Relaxed surfaces of Hf3Co (Cmcm)

Miller indices refer to the conventional cell with roughly a = 3.2 Å, b = 10.7 Å, c = 8.9 Å. A slab's termination, or an adsorbate's site, needn't be the most stable one. Unless it was free, the lattice is the bulk crystal's, which may come from another functional.

A (010) slab (4 Co and 12 Hf atoms), relaxed in r2SCAN:
16
Lattice="3.1849 0 0 0 8.9151 0 0 0 24.156" pbc="T T F"
Hf 1.592 6.686 7.78
Hf 0 0.537 8.196
Hf 0 3.921 8.196
Co 1.592 2.229 9.077
Co 0 6.686 9.624
Hf 1.592 4.947 10.652
Hf 1.592 8.426 10.652
Hf 0 2.229 11.182
Hf 0 6.686 12.974
Hf 1.592 0.489 13.504
Hf 1.592 3.968 13.504
Co 0 2.229 14.532
Co 1.592 6.686 15.079
Hf 0 4.994 15.96
Hf 0 8.379 15.96
Hf 1.592 2.229 16.376

A (041) slab (20 Co and 60 Hf atoms, net moment 0.4 μB), relaxed in r2SCAN:
80
Lattice="3.1849 0 0 0 37.2618 0 0 0 32.8113" pbc="T T F"
Hf 0 10.014 8.041
Hf 1.592 12.256 9.379
Co 1.592 9.081 9.611
Hf 0 7.265 10.06
Hf 1.592 15.469 10.058
Hf 0 18.202 10.444
Hf 1.592 36.994 10.367
Co 0 13.707 10.765
Hf 0 10.398 11.179
Hf 0 1.994 11.696
Hf 1.592 20.541 11.859
Co 0 36.073 11.942
Co 1.592 17.29 12.095
Hf 0 5.237 12.385
Hf 1.592 23.804 12.385
Hf 1.592 34.246 12.378
Hf 1.592 7.933 12.673
Hf 1.592 12.617 12.674
Hf 0 26.561 12.736
Hf 0 15.433 12.835
Co 0 22.034 13.127
Co 1.592 3.366 13.169
Hf 1.592 0.116 13.513
Hf 0 18.691 13.678
Hf 0 10.342 14.248
Hf 1.592 28.892 14.154
Co 1.592 25.65 14.391
Co 0 7.224 14.682
Hf 1.592 32.198 14.702
Hf 0 2.356 15.008
Hf 0 34.905 14.984
Hf 1.592 5.268 15.111
Hf 1.592 20.949 15.057
Hf 0 23.806 15.147
Hf 0 13.517 15.383
Hf 1.592 16.488 15.438
Co 0 30.317 15.541
Co 1.592 11.569 15.82
Hf 0 27.029 15.994
Hf 1.592 8.474 16.231
Hf 1.592 0.06 16.581
Hf 0 18.765 16.82
Co 1.592 34.224 16.992
Co 0 15.478 17.273
Hf 1.592 29.306 17.376
Hf 0 32.277 17.431
Hf 1.592 3.266 17.698
Hf 0 21.988 17.667
Hf 0 6.177 17.802
Hf 0 10.89 17.828
Hf 1.592 24.846 17.757
Co 0 1.31 18.13
Hf 1.592 13.597 18.112
Co 1.592 20.144 18.423
Hf 0 35.452 18.563
Hf 1.592 16.903 18.66
Hf 0 27.103 19.137
Hf 1.592 8.416 19.298
Co 1.592 5.167 19.64
Co 0 23.76 19.687
Hf 0 30.361 19.98
Hf 1.592 0.597 20.139
Hf 0 19.233 20.077
Hf 1.592 33.178 20.14
Hf 0 3.295 20.424
Hf 1.592 11.548 20.435
Hf 1.592 21.99 20.429
Co 1.592 28.504 20.719
Co 0 9.721 20.869
Hf 1.592 25.254 20.955
Hf 0 6.538 21.114
Hf 0 35.397 21.631
Co 0 32.087 22.048
Hf 1.592 8.799 22.444
Hf 0 27.593 22.372
Hf 0 1.267 22.75
Hf 1.592 30.324 22.757
Co 1.592 36.712 23.2
Hf 1.592 33.537 23.431
Hf 0 35.78 24.77

A (023) slab (16 Co and 48 Hf atoms), relaxed in r2SCAN:
64
Lattice="3.1849 0 0 0 36.9973 0 0 0 24.2998" pbc="T T F"
Co 1.592 3.545 7.476
Co 0 22.044 7.476
Hf 0 8.411 8.123
Hf 0 11.853 8.11
Hf 1.592 26.91 8.123
Hf 1.592 30.352 8.11
Hf 0 17.551 8.229
Hf 1.592 36.05 8.229
Hf 1.592 14.867 8.364
Hf 0 33.366 8.364
Hf 0 5.212 8.596
Hf 1.592 23.71 8.596
Hf 0 1.987 8.745
Hf 1.592 20.485 8.745
Co 1.592 10.076 8.955
Co 0 28.575 8.955
Co 1.592 17.53 10.086
Co 0 36.029 10.086
Hf 1.592 7.204 10.537
Hf 1.592 12.791 10.531
Hf 0 25.703 10.537
Hf 0 31.29 10.531
Hf 1.592 3.746 10.742
Hf 0 22.245 10.742
Hf 0 15.593 10.876
Hf 1.592 34.092 10.876
Hf 0 10.086 10.952
Hf 1.592 28.585 10.952
Hf 1.592 0.72 11.173
Hf 0 19.218 11.173
Co 0 5.533 11.747
Co 1.592 24.032 11.747
Co 0 12.528 12.553
Co 1.592 31.027 12.553
Hf 1.592 17.341 13.127
Hf 0 35.84 13.127
Hf 0 7.975 13.348
Hf 1.592 26.474 13.348
Hf 0 2.468 13.424
Hf 1.592 20.967 13.424
Hf 1.592 14.315 13.558
Hf 0 32.814 13.558
Hf 1.592 5.27 13.769
Hf 1.592 10.857 13.763
Hf 0 23.769 13.769
Hf 0 29.356 13.763
Co 1.592 0.531 14.214
Co 0 19.03 14.214
Co 1.592 7.985 15.345
Co 0 26.483 15.345
Hf 0 16.074 15.555
Hf 1.592 34.573 15.555
Hf 0 12.849 15.704
Hf 1.592 31.348 15.704
Hf 1.592 3.194 15.935
Hf 0 21.693 15.935
Hf 0 0.51 16.071
Hf 1.592 19.008 16.071
Hf 0 6.208 16.19
Hf 0 9.65 16.177
Hf 1.592 24.707 16.19
Hf 1.592 28.149 16.177
Co 1.592 14.516 16.824
Co 0 33.015 16.824

A (001) slab (8 Co and 24 Hf atoms), relaxed in r2SCAN:
32
Lattice="3.1849 0 0 0 10.8058 0 0 0 31.8109" pbc="T T F"
Hf 1.592 1.7 7.835
Hf 0 7.103 7.835
Hf 1.592 4.807 9.184
Hf 0 10.21 9.184
Co 0 2.672 9.334
Co 1.592 8.075 9.334
Hf 1.592 1.508 10.994
Hf 0 6.911 10.994
Hf 0 4.046 11.938
Hf 1.592 9.449 11.938
Co 1.592 2.929 13.618
Co 0 8.332 13.618
Hf 0 0.852 13.72
Hf 1.592 6.255 13.72
Hf 0 3.944 15.362
Hf 1.592 9.346 15.362
Hf 1.592 1.459 16.449
Hf 0 6.862 16.449
Hf 1.592 4.55 18.091
Hf 0 9.953 18.091
Co 0 2.473 18.193
Co 1.592 7.876 18.193
Hf 1.592 1.357 19.872
Hf 0 6.76 19.872
Hf 0 3.895 20.817
Hf 1.592 9.298 20.817
Co 1.592 2.731 22.477
Co 0 8.134 22.477
Hf 0 0.596 22.627
Hf 1.592 5.999 22.627
Hf 0 3.703 23.976
Hf 1.592 9.106 23.976

A (021) slab (12 Co and 36 Hf atoms), relaxed in r2SCAN:
48
Lattice="3.1849 0 0 0 20.8491 0 0 0 29.7612" pbc="T T F"
Hf 1.592 8.39 7.945
Hf 0 18.815 7.945
Hf 1.592 5.286 9.336
Co 0 7.158 9.294
Hf 0 15.71 9.336
Co 1.592 17.582 9.294
Hf 0 10.297 9.726
Hf 1.592 20.722 9.726
Hf 1.592 8.082 11.114
Hf 0 18.507 11.114
Hf 1.592 2.822 11.175
Hf 0 13.246 11.175
Co 0 0.838 11.487
Co 1.592 11.263 11.487
Hf 0 5.377 12.03
Hf 1.592 15.802 12.03
Hf 0 9.916 13.088
Hf 1.592 20.34 13.088
Hf 0 2.266 13.844
Hf 1.592 12.69 13.844
Co 1.592 4.26 13.853
Co 0 14.684 13.853
Hf 1.592 7.337 14.106
Hf 0 17.761 14.106
Hf 0 5.111 15.655
Hf 1.592 15.536 15.655
Co 0 8.189 15.908
Hf 1.592 10.183 15.917
Co 1.592 18.613 15.908
Hf 0 20.607 15.917
Hf 1.592 2.532 16.673
Hf 0 12.957 16.673
Hf 1.592 7.071 17.731
Hf 0 17.495 17.731
Co 0 1.186 18.274
Co 1.592 11.61 18.274
Hf 0 4.366 18.648
Hf 0 9.627 18.586
Hf 1.592 14.79 18.648
Hf 1.592 20.051 18.586
Hf 1.592 2.151 20.036
Hf 0 12.575 20.036
Hf 0 7.163 20.426
Hf 1.592 17.587 20.426
Co 1.592 5.291 20.467
Co 0 15.715 20.467
Hf 0 4.058 21.816
Hf 1.592 14.482 21.816
